Relaxed surfaces of Tc3Si (C2/m)

Miller indices refer to the conventional cell with roughly a = 9.5 Å, b = 3.0 Å, c = 8.5 Å, beta = 116.6°. A slab's termination, or an adsorbate's site, needn't be the most stable one. Unless it was free, the lattice is the bulk crystal's, which may come from another functional.

A (100) slab (4 Si and 12 Tc atoms), relaxed in r2SCAN:
16
Lattice="2.9095 0 0 0 8.5777 0 0 0 21.0387" pbc="T T F"
Si 1.455 7.439 7.132
Tc 0 5.401 7.291
Tc 0 0.9 7.365
Tc 1.455 3.138 7.554
Tc 0 7.443 9.218
Tc 1.455 5.228 9.424
Tc 1.455 1.1 9.525
Si 0 3.141 9.504
Si 0 5.27 11.534
Tc 1.455 7.311 11.513
Tc 1.455 3.183 11.614
Tc 0 0.968 11.821
Tc 1.455 5.273 13.485
Tc 0 3.01 13.747
Tc 0 7.511 13.674
Si 1.455 0.971 13.907

A (100) slab with N added as an adsorbate (1 N, 12 Si and 36 Tc atoms), relaxed in r2SCAN with the first 24 atoms held:
49
Lattice="8.7284 0 0 -2.9095 8.5777 0 0 0 21.0387" pbc="T T F"
Si -1.455 7.439 5.882
Si 1.455 7.439 5.882
Si 4.364 7.439 5.882
Tc 0 5.401 6.041
Tc 2.909 5.401 6.041
Tc 5.819 5.401 6.041
Tc 0 0.9 6.115
Tc 2.909 0.9 6.115
Tc 5.819 0.9 6.115
Tc 1.455 3.138 6.304
Tc 4.364 3.138 6.304
Tc 7.274 3.138 6.304
Tc 0 7.443 7.968
Tc 2.909 7.443 7.968
Tc 5.819 7.443 7.968
Tc -1.455 5.228 8.174
Tc 1.455 5.228 8.174
Tc 4.364 5.228 8.174
Tc 1.455 1.1 8.275
Tc 4.364 1.1 8.275
Tc 7.274 1.1 8.275
Si 0 3.141 8.254
Si 2.909 3.141 8.254
Si 5.819 3.141 8.254
Si 2.919 5.286 10.249
Tc 4.364 7.327 10.248
Tc 4.359 3.187 10.35
Si 0.004 5.29 10.297
Si 5.805 5.288 10.263
Tc -1.44 7.32 10.278
Tc 1.442 7.32 10.273
Tc 1.454 3.205 10.368
Tc 7.283 3.214 10.357
Tc -0.011 0.984 10.591
Tc 2.912 0.975 10.614
Tc 5.832 0.984 10.586
Tc 4.346 5.248 12.226
Tc -1.436 5.32 12.338
Tc 1.452 5.306 12.331
Tc 2.923 7.509 12.4
Tc 5.799 7.485 12.393
Tc 2.92 3.003 12.481
Tc 5.822 3.048 12.456
Tc 0.009 7.622 12.476
Tc -0.005 3.026 12.551
Si 1.361 0.981 12.685
Si 4.448 0.99 12.684
Si 7.292 0.984 12.695
N 0.01 4.953 13.512

A (100) slab with N added as an adsorbate (1 N, 12 Si and 36 Tc atoms), relaxed in r2SCAN with the first 24 atoms held:
49
Lattice="8.7284 0 0 -2.9095 8.5777 0 0 0 21.0387" pbc="T T F"
Si -1.455 7.439 5.882
Si 1.455 7.439 5.882
Si 4.364 7.439 5.882
Tc 0 5.401 6.041
Tc 2.909 5.401 6.041
Tc 5.819 5.401 6.041
Tc 0 0.9 6.115
Tc 2.909 0.9 6.115
Tc 5.819 0.9 6.115
Tc 1.455 3.138 6.304
Tc 4.364 3.138 6.304
Tc 7.274 3.138 6.304
Tc 0 7.443 7.968
Tc 2.909 7.443 7.968
Tc 5.819 7.443 7.968
Tc -1.455 5.228 8.174
Tc 1.455 5.228 8.174
Tc 4.364 5.228 8.174
Tc 1.455 1.1 8.275
Tc 4.364 1.1 8.275
Tc 7.274 1.1 8.275
Si 0 3.141 8.254
Si 2.909 3.141 8.254
Si 5.819 3.141 8.254
Tc 1.457 7.391 10.217
Si 0.014 5.299 10.293
Si 2.898 5.295 10.284
Si 5.816 5.262 10.293
Tc -1.464 7.305 10.259
Tc 4.369 7.312 10.254
Tc 1.453 3.211 10.375
Tc 4.361 3.177 10.357
Tc 7.279 3.183 10.36
Tc 0.011 0.972 10.589
Tc 2.887 0.981 10.578
Tc 5.831 0.984 10.571
Tc -1.475 5.284 12.235
Tc 4.372 5.285 12.226
Tc 1.461 5.299 12.31
Tc 0.012 7.447 12.398
Tc 5.807 7.446 12.414
Tc 2.92 7.479 12.406
Tc 5.815 3.006 12.484
Si 1.461 0.84 12.621
Tc 0.012 2.925 12.587
Tc 2.903 2.928 12.583
Si 4.365 0.906 12.654
Si 7.27 0.913 12.665
N 1.457 3.811 13.513

A (100) slab with N added as an adsorbate (1 N, 12 Si and 36 Tc atoms), relaxed in r2SCAN with the first 24 atoms held:
49
Lattice="8.7284 0 0 -2.9095 8.5777 0 0 0 21.0387" pbc="T T F"
Si -1.455 7.439 5.882
Si 1.455 7.439 5.882
Si 4.364 7.439 5.882
Tc 0 5.401 6.041
Tc 2.909 5.401 6.041
Tc 5.819 5.401 6.041
Tc 0 0.9 6.115
Tc 2.909 0.9 6.115
Tc 5.819 0.9 6.115
Tc 1.455 3.138 6.304
Tc 4.364 3.138 6.304
Tc 7.274 3.138 6.304
Tc 0 7.443 7.968
Tc 2.909 7.443 7.968
Tc 5.819 7.443 7.968
Tc -1.455 5.228 8.174
Tc 1.455 5.228 8.174
Tc 4.364 5.228 8.174
Tc 1.455 1.1 8.275
Tc 4.364 1.1 8.275
Tc 7.274 1.1 8.275
Si 0 3.141 8.254
Si 2.909 3.141 8.254
Si 5.819 3.141 8.254
Tc -1.449 7.326 10.243
Tc 1.454 3.159 10.333
Tc 7.265 3.204 10.347
Si 0.007 5.28 10.285
Si 2.91 5.276 10.295
Si 5.817 5.296 10.289
Tc 1.458 7.313 10.288
Tc 4.357 7.325 10.251
Tc 4.371 3.202 10.359
Tc -0.01 0.977 10.563
Tc 2.919 0.966 10.579
Tc 5.823 0.968 10.586
Tc -1.468 5.278 12.222
Tc 4.387 5.274 12.235
Tc 1.456 5.257 12.304
Tc 5.823 7.515 12.409
Tc -0.01 3.055 12.476
Tc 2.889 3.068 12.479
Tc 5.842 3.072 12.491
Tc -0.012 7.614 12.531
Tc 2.919 7.613 12.534
Si 4.37 1.122 12.608
Si 1.415 1.044 12.656
Si 7.31 1.038 12.672
N 1.453 6.787 13.462

A (100) slab with O added as an adsorbate (1 O, 12 Si and 36 Tc atoms), relaxed in r2SCAN with the first 24 atoms held:
49
Lattice="8.7284 0 0 -2.9095 8.5777 0 0 0 21.0387" pbc="T T F"
Si -1.455 7.439 5.882
Si 1.455 7.439 5.882
Si 4.364 7.439 5.882
Tc 0 5.401 6.041
Tc 2.909 5.401 6.041
Tc 5.819 5.401 6.041
Tc 0 0.9 6.115
Tc 2.909 0.9 6.115
Tc 5.819 0.9 6.115
Tc 1.455 3.138 6.304
Tc 4.364 3.138 6.304
Tc 7.274 3.138 6.304
Tc 0 7.443 7.968
Tc 2.909 7.443 7.968
Tc 5.819 7.443 7.968
Tc -1.455 5.228 8.174
Tc 1.455 5.228 8.174
Tc 4.364 5.228 8.174
Tc 1.455 1.1 8.275
Tc 4.364 1.1 8.275
Tc 7.274 1.1 8.275
Si 0 3.141 8.254
Si 2.909 3.141 8.254
Si 5.819 3.141 8.254
Tc 4.357 7.307 10.239
Si 0.006 5.292 10.302
Si 2.898 5.275 10.258
Si 5.819 5.283 10.283
Tc -1.436 7.32 10.273
Tc 1.439 7.322 10.274
Tc 1.458 3.201 10.375
Tc 4.357 3.187 10.359
Tc 7.281 3.216 10.36
Tc -0.018 0.976 10.563
Tc 2.914 0.981 10.614
Tc 5.834 0.982 10.58
Tc 4.327 5.237 12.22
Tc -1.413 5.348 12.327
Tc 1.44 5.323 12.322
Tc 2.922 7.482 12.386
Tc 5.799 7.47 12.374
Tc 2.939 2.931 12.508
Tc 5.811 3.043 12.467
Tc -0.008 3.061 12.503
Tc 0.008 7.684 12.474
Si 1.281 0.991 12.68
Si 4.537 0.987 12.726
Si 7.302 0.99 12.674
O 0.015 4.802 13.62

A (100) slab with O added as an adsorbate (1 O, 12 Si and 36 Tc atoms), relaxed in r2SCAN with the first 24 atoms held:
49
Lattice="8.7284 0 0 -2.9095 8.5777 0 0 0 21.0387" pbc="T T F"
Si -1.455 7.439 5.882
Si 1.455 7.439 5.882
Si 4.364 7.439 5.882
Tc 0 5.401 6.041
Tc 2.909 5.401 6.041
Tc 5.819 5.401 6.041
Tc 0 0.9 6.115
Tc 2.909 0.9 6.115
Tc 5.819 0.9 6.115
Tc 1.455 3.138 6.304
Tc 4.364 3.138 6.304
Tc 7.274 3.138 6.304
Tc 0 7.443 7.968
Tc 2.909 7.443 7.968
Tc 5.819 7.443 7.968
Tc -1.455 5.228 8.174
Tc 1.455 5.228 8.174
Tc 4.364 5.228 8.174
Tc 1.455 1.1 8.275
Tc 4.364 1.1 8.275
Tc 7.274 1.1 8.275
Si 0 3.141 8.254
Si 2.909 3.141 8.254
Si 5.819 3.141 8.254
Tc 1.459 7.365 10.218
Si 0.019 5.293 10.307
Si 2.897 5.291 10.296
Si 5.815 5.253 10.283
Tc -1.462 7.289 10.255
Tc 4.367 7.304 10.256
Tc 1.454 3.202 10.378
Tc 4.361 3.171 10.364
Tc 7.279 3.176 10.367
Tc 0.009 0.976 10.579
Tc 2.893 0.978 10.571
Tc 5.827 0.975 10.566
Tc -1.495 5.273 12.238
Tc 4.392 5.279 12.232
Tc 1.47 5.321 12.296
Tc 0.009 7.439 12.391
Tc 2.912 7.479 12.405
Tc 5.811 7.459 12.411
Tc 5.813 2.974 12.488
Si 1.467 0.849 12.629
Si 4.336 0.908 12.631
Si 7.293 0.921 12.639
Tc 0.004 2.927 12.576
Tc 2.915 2.93 12.573
O 1.46 3.843 13.601
